Relaxed point defects in BaSnTeO6 (P312)

Each is one defect in a periodic cell, named by the atoms that it adds and removes. Nearby atoms may have rearranged, and its site needn't be the most stable one. Unless it was free, the lattice is the bulk crystal's, which may come from another functional.

One Sn vacancy (Ba8O48Sn7Te8, charge -4), relaxed in r2SCAN:
71
Lattice="-5.3519 -9.2697 0 -10.7038 0 0 0 0 -11.5555" pbc="T T T"
Ba -5.367 -9.09 -11.381
Ba -7.872 -4.708 -11.388
Ba -2.811 -4.732 -11.384
Ba -5.348 -0.002 -11.417
O -14.801 -7.584 -9.914
O -7.195 -6.571 -9.937
O -4.766 -4.395 -9.936
O -7.41 -9.231 -9.789
O -12.399 -6.422 -9.765
O -10.067 -4.542 -9.777
O -12.28 -2.915 -9.777
O -6.967 -2.884 -9.781
O -9.764 -1.807 -9.775
O -12.683 -9.178 -9.74
O -9.639 -7.594 -9.745
O -4.439 -1.764 -9.744
Te -13.461 -7.681 -8.656
Te -7.949 -7.679 -8.673
Sn -10.706 -6.216 -8.665
Te -5.347 -3.19 -8.67
Te -10.703 -3.088 -8.668
Sn -7.989 -1.529 -8.669
Sn -2.71 -1.524 -8.669
O -8.724 -9.179 -7.594
O -11.77 -7.597 -7.586
O -9.015 -6.426 -7.559
O -11.344 -4.539 -7.557
O -9.123 -2.923 -7.563
O -3.728 -2.886 -7.561
O -11.638 -1.804 -7.563
O -6.262 -1.773 -7.59
O -13.995 -9.241 -7.548
O -6.607 -7.584 -7.417
O -14.22 -6.588 -7.382
O -5.924 -4.4 -7.408
Ba -5.332 -9.085 -5.955
Ba -7.879 -4.733 -5.954
Ba -2.835 -4.711 -5.952
Ba -5.353 -0.004 -5.919
O -12.742 -9.181 -3.994
O -7.393 -9.179 -3.997
O -14.948 -7.534 -3.991
O -9.609 -7.545 -3.999
O -7.076 -6.46 -3.998
O -12.437 -6.446 -3.993
O -10.045 -4.54 -3.994
O -4.73 -4.543 -3.996
O -12.288 -2.933 -3.993
O -6.926 -2.906 -3.998
O -9.774 -1.791 -3.993
O -4.403 -1.809 -3.997
Te -13.37 -7.727 -2.886
Te -8.034 -7.729 -2.893
Sn -10.701 -6.161 -2.892
Sn -5.351 -6.178 -2.889
Te -10.702 -3.088 -2.891
Te -5.351 -3.079 -2.89
Sn -8.041 -1.551 -2.89
Sn -2.659 -1.553 -2.89
O -14.01 -9.178 -1.782
O -8.663 -9.184 -1.786
O -11.795 -7.542 -1.781
O -6.457 -7.536 -1.786
O -14.329 -6.458 -1.78
O -8.969 -6.448 -1.787
O -11.357 -4.54 -1.788
O -5.975 -4.543 -1.787
O -9.115 -2.932 -1.789
O -3.774 -2.911 -1.785
O -11.631 -1.794 -1.787
O -6.297 -1.808 -1.783

O in place of one Sn atom (Ba8O49Sn7Te8, charge -2), loosely relaxed in r2SCAN:
72
Lattice="-5.3519 -9.2697 0 -10.7038 0 0 0 0 -11.5555" pbc="T T T"
Ba -10.712 -9.019 -11.472
Ba -13.403 -4.787 -11.469
Ba -7.883 -4.76 -11.472
Ba -5.355 -9.152 -11.424
O -4.892 -4.227 -10.357
O -7.042 -2.757 -9.953
O -14.741 -7.606 -9.946
O -12.232 -6.52 -9.878
O -12.27 -2.871 -9.808
O -4.437 -1.595 -9.826
O -12.624 -9.209 -9.708
O -9.324 -7.39 -9.715
O -10.005 -4.5 -9.74
O -9.813 -1.745 -9.712
O -7.271 -9.1 -9.533
O -7.007 -6.291 -9.35
Te -5.374 -3.087 -9.012
Te -13.378 -7.671 -8.698
Te -10.719 -3.071 -8.651
Sn -8.03 -1.509 -8.662
Sn -2.715 -1.545 -8.681
Sn -10.648 -6.182 -8.643
O -5.817 -5.899 -8.605
Te -7.995 -7.754 -8.315
O -6.119 -4.659 -7.923
O -3.819 -3.077 -7.832
O -11.69 -7.614 -7.637
O -11.342 -4.542 -7.573
O -6.306 -2.067 -7.608
O -13.916 -9.187 -7.505
O -14.075 -6.423 -7.536
O -9.155 -2.874 -7.52
O -11.738 -1.878 -7.502
O -3.524 -0.026 -7.538
O -9.09 -6.479 -7.333
O -6.735 -7.704 -7
Ba -2.75 -4.64 -5.904
Ba -7.917 -4.63 -5.819
Ba -5.537 -0.063 -5.841
Ba -10.58 -0.045 -5.812
O -4.797 -4.529 -4.061
O -12.834 -9.164 -3.996
O -9.646 -7.635 -3.955
O -15.024 -7.519 -3.998
O -12.475 -6.45 -4.022
O -10.012 -4.581 -3.984
O -12.218 -2.928 -3.99
O -6.893 -2.805 -4.025
O -9.708 -1.855 -3.958
O -4.338 -1.805 -4.024
O -7.328 -9.174 -3.928
O -7.18 -6.423 -3.94
Te -13.446 -7.701 -2.9
Sn -10.731 -6.203 -2.918
Sn -5.417 -6.142 -2.906
Te -10.657 -3.125 -2.86
Te -5.322 -3.045 -2.912
Sn -2.613 -1.572 -2.873
Te -8.059 -7.755 -2.847
Sn -8.011 -1.532 -2.821
O -14.048 -9.157 -1.764
O -11.881 -7.507 -1.788
O -14.387 -6.42 -1.808
O -11.328 -4.575 -1.783
O -6.027 -4.485 -1.836
O -3.731 -2.97 -1.83
O -11.587 -1.838 -1.757
O -6.225 -1.738 -1.794
O -8.623 -9.231 -1.728
O -6.502 -7.463 -1.717
O -9.06 -6.528 -1.723
O -9.066 -2.966 -1.748

Sn in place of one O atom (Ba8O47Sn9Te8, charge -4), loosely relaxed in r2SCAN:
72
Lattice="-5.3519 -9.2697 0 -10.7038 0 0 0 0 -11.5555" pbc="T T T"
Ba -13.47 -4.826 -11.499
Ba -8.112 -4.39 -11.527
Ba -5.601 -0.066 -11.45
O -13.369 -9.142 -10.452
O -4.31 -7 -10.118
O -6.845 -2.555 -10.143
O -9.861 -2.207 -10.123
O -12.28 -6.702 -9.901
O -10.225 -4.92 -9.943
O -7.064 -9.117 -9.775
O -7.084 -6.269 -9.753
O -12.334 -3.144 -9.794
O -4.143 -1.567 -9.839
O -9.42 -7.74 -9.725
O -4.722 -4.184 -9.749
Sn -8.186 -1.522 -9.025
Te -13.573 -7.727 -8.918
Te -10.682 -3.402 -8.843
Sn -2.448 -1.547 -8.774
Te -7.799 -7.688 -8.689
Sn -5.291 -5.86 -8.703
Sn -10.654 -6.471 -8.608
Te -5.32 -2.745 -8.602
O -9.024 -3.392 -7.983
O -14.187 -6.111 -7.804
O -11.385 -1.955 -7.726
O -11.647 -7.866 -7.595
O -6.189 -7.438 -7.642
O -11.333 -4.759 -7.619
O -8.159 -9.187 -7.497
O -8.852 -6.569 -7.509
O -5.916 -4.426 -7.454
O -3.575 -2.648 -7.476
O -6.579 -1.693 -6.197
Sn -8.071 -0.442 -6.156
Ba -2.729 -4.561 -5.839
Ba -8.042 -4.392 -5.829
Ba -4.767 -0.054 -5.773
Ba -0.538 -0.083 -5.739
O -9.114 -1.647 -4.729
O -10.28 -4.559 -4.156
O -12.5 -9.113 -3.993
O -15.02 -7.637 -4.04
O -7.145 -6.5 -3.99
O -12.569 -6.372 -4.008
O -1.959 -2.77 -3.992
O -7.677 -9.171 -3.909
O -9.714 -7.467 -3.935
O -4.672 -4.622 -3.851
O -6.961 -3.249 -3.769
O -4.572 -1.849 -3.783
Te -13.388 -7.736 -2.956
Sn -7.995 -1.626 -3.032
Sn -5.41 -6.279 -2.883
Sn -10.805 -6.046 -2.92
Te -10.866 -2.937 -2.944
Te -8.176 -7.663 -2.803
Te -5.396 -3.216 -2.718
Sn -2.871 -1.521 -2.663
O -14.017 -9.243 -1.977
O -6.551 -7.611 -1.767
O -11.867 -7.435 -1.784
O -14.415 -6.597 -1.775
O -9.038 -6.3 -1.774
O -11.43 -4.427 -1.812
O -9.121 -2.765 -1.788
O -8.886 -9.065 -1.686
O -6.376 -1.887 -1.724
O -5.955 -4.712 -1.621
O -3.884 -2.964 -1.566
O -1.216 -1.747 -1.565
Ba -15.842 -9.264 -0.062

Sn in place of one Ba atom (Ba7O48Sn9Te8, charge +1, atomic moments summing to 0.8 μB), loosely relaxed in r2SCAN:
72
Lattice="-5.3519 -9.2697 0 -10.7038 0 0 0 0 -11.5555" pbc="T T T"
Sn -0.477 -0.806 -11.21
O -12.16 -2.612 -10.065
O -7.358 -9.23 -9.895
O -10.113 -4.501 -9.854
O -9.762 -1.725 -9.866
O -14.949 -7.624 -9.756
O -9.57 -7.51 -9.842
O -12.436 -6.467 -9.797
O -7.061 -6.443 -9.793
O -4.748 -4.578 -9.812
O -6.95 -2.922 -9.765
O -4.436 -1.852 -9.806
O -12.668 -9.178 -9.721
Te -13.374 -7.732 -8.657
Te -8.023 -7.677 -8.713
Sn -10.716 -6.172 -8.715
Sn -5.321 -6.23 -8.694
Te -10.707 -3.07 -8.733
Te -5.361 -3.144 -8.681
Sn -7.966 -1.516 -8.661
Sn -2.739 -1.549 -8.711
O -8.677 -9.162 -7.678
O -11.428 -4.496 -7.682
O -9.15 -2.877 -7.652
O -11.687 -1.813 -7.662
O -6.468 -7.584 -7.593
O -11.792 -7.5 -7.554
O -8.982 -6.417 -7.607
O -5.958 -4.598 -7.565
O -3.731 -2.973 -7.627
O -13.97 -9.2 -7.524
O -14.32 -6.46 -7.545
O -6.266 -1.875 -7.532
Ba -5.351 -9.265 -5.73
Ba -10.737 -9.248 -5.743
Ba -7.979 -4.654 -5.74
Ba -2.699 -4.661 -5.716
O -12.761 -9.207 -3.974
O -14.949 -7.558 -3.993
O -9.585 -7.555 -3.983
O -12.413 -6.494 -4.008
O -7.072 -6.497 -3.993
O -4.787 -4.571 -4.006
O -10.084 -4.521 -3.953
O -4.431 -1.842 -3.973
O -7.409 -9.225 -3.937
O -6.983 -2.912 -3.947
O -9.81 -1.789 -3.872
O -12.285 -2.882 -3.817
Te -13.385 -7.742 -2.864
Sn -10.702 -6.197 -2.883
Sn -5.359 -6.231 -2.854
Te -5.384 -3.124 -2.873
Te -8.021 -7.738 -2.844
Te -10.685 -3.108 -2.785
Sn -8.04 -1.527 -2.804
Sn -2.741 -1.533 -2.807
O -11.808 -7.522 -1.762
O -8.985 -6.454 -1.767
O -14.298 -6.412 -1.819
O -5.97 -4.583 -1.758
O -3.806 -2.933 -1.752
O -13.993 -9.167 -1.716
O -8.696 -9.178 -1.725
O -6.468 -7.572 -1.732
O -11.316 -4.565 -1.714
O -9.143 -2.895 -1.671
O -6.308 -1.865 -1.731
O -11.708 -1.835 -1.524
Ba -10.783 -9.261 -0.026
Ba -7.967 -4.694 -0.026
Ba -2.733 -4.724 -0.036

One Ba vacancy (Ba15O96Sn16Te16, charge -2), relaxed in r2SCAN:
143
Lattice="10.7038 9.2697 0 -10.7038 9.2697 0 0 9.2697 11.5555" pbc="T T T"
Ba -2.666 4.57 -0.001
Ba 2.665 4.57 0.002
Ba -5.426 9.28 0.002
Ba -0.001 9.263 0
Ba 2.637 13.958 0.004
O 0.618 4.719 1.765
O 3.788 6.349 1.774
O -1.576 6.361 1.767
O 0.946 7.441 1.767
O 6.308 7.441 1.766
O -4.41 7.458 1.781
O -2.047 9.35 1.775
O 3.305 9.358 1.759
O 8.596 9.382 1.777
O -9.556 11.036 1.786
O -4.254 10.99 1.788
O 1.091 10.986 1.781
O 6.43 11.026 1.786
O -7.052 12.094 1.797
O -1.732 12.075 1.777
O 3.605 12.095 1.781
O -4.706 13.989 1.789
O 0.62 13.963 1.792
O 5.971 14.004 1.786
O 3.778 15.65 1.775
O 0.959 16.662 1.784
O -7.325 9.375 1.86
O 8.922 12.147 1.851
O -1.599 15.559 1.851
Sn 0.003 3.055 2.873
Te 0 6.163 2.881
Sn -2.678 7.714 2.884
Sn 2.682 7.716 2.869
Te -8.034 10.83 2.91
Te -2.678 10.805 2.886
Te 2.672 10.807 2.881
Te 8.017 10.804 2.9
Sn -5.346 12.362 2.907
Sn -0.006 12.354 2.902
Sn 5.342 12.367 2.898
Te 0.015 15.447 2.902
Te -5.333 15.454 2.889
Te 5.336 15.461 2.893
Sn -2.646 17.015 2.871
Sn 2.644 17.011 2.882
O -0.611 4.715 3.996
O 1.578 6.364 3.987
O -0.946 7.439 3.992
O 4.405 7.455 3.989
O -3.302 9.349 3.998
O 2.049 9.343 3.984
O -6.461 11.039 4.043
O -1.104 10.982 3.998
O 4.238 10.994 3.997
O -8.981 12.099 4.042
O -3.613 12.078 4.007
O 1.722 12.059 4.009
O 7.045 12.058 4.034
O -5.957 14.007 4.015
O -0.593 13.98 4.036
O 4.712 13.999 4.006
O 1.583 15.633 4.043
O 6.918 15.636 4.004
O -3.773 15.664 4.004
O -0.944 16.71 4.023
O 4.389 16.719 4.006
O -3.305 18.62 4.036
O 2.053 18.638 4.031
O -1.114 20.274 4.024
Ba 0.009 9.264 5.79
Ba 5.352 9.27 5.778
Ba -8.032 13.919 5.781
Ba -2.673 13.919 5.775
Ba 2.653 13.89 5.788
Ba 8.049 13.888 5.767
Ba -0.01 18.533 5.766
Ba 5.351 18.538 5.778
O 0.943 7.439 7.53
O -2.055 9.368 7.524
O 3.303 9.351 7.516
O -4.245 11.039 7.514
O 1.111 11.005 7.533
O -1.725 12.099 7.517
O 3.655 12.059 7.52
O -4.748 14.007 7.541
O 5.989 14 7.548
O 9.12 15.634 7.512
O -6.93 15.663 7.549
O 6.313 16.718 7.548
O -1.723 21.329 7.547
O 3.611 21.347 7.549
O 0.591 23.249 7.519
O 0.609 13.983 7.561
O -1.58 15.634 7.569
O 3.783 15.638 7.551
O -4.405 16.724 7.567
O 0.945 16.708 7.563
O -2.052 18.612 7.571
O 3.299 18.619 7.558
O -4.239 20.265 7.557
O 1.102 20.253 7.558
Te -2.672 10.828 8.647
Sn -5.359 12.362 8.65
Te 2.685 10.804 8.654
Sn -0.006 12.324 8.687
Sn 5.359 12.368 8.656
Te -0.002 15.432 8.675
Te -5.371 15.454 8.667
Te 5.365 15.461 8.661
Sn -8.058 17.015 8.681
Sn -2.684 16.985 8.688
Sn 2.675 16.984 8.673
Sn 8.059 17.01 8.672
Te -2.674 20.077 8.674
Te 2.675 20.075 8.669
Sn 0.003 21.624 8.656
Te -0.016 24.717 8.652
O 1.781 12.146 9.705
O 7.322 18.643 9.696
O 1.598 24.829 9.703
O -1.15 11.032 9.772
O -3.654 12.092 9.761
O -6 13.99 9.766
O -0.621 13.989 9.792
O 4.73 14.004 9.768
O -3.79 15.617 9.783
O 1.574 15.63 9.789
O 6.925 15.649 9.778
O -6.309 16.712 9.788
O -0.947 16.711 9.789
O 4.408 16.728 9.774
O 9.743 16.662 9.769
O -3.307 18.627 9.796
O 2.045 18.62 9.781
O -8.597 18.65 9.776
O -6.431 20.295 9.767
O -1.094 20.256 9.775
O 4.252 20.259 9.768
O 1.73 21.345 9.779
O -3.608 21.365 9.773
O -0.622 23.234 9.764
Ba 5.424 18.549 11.553
Ba -2.64 23.227 11.551
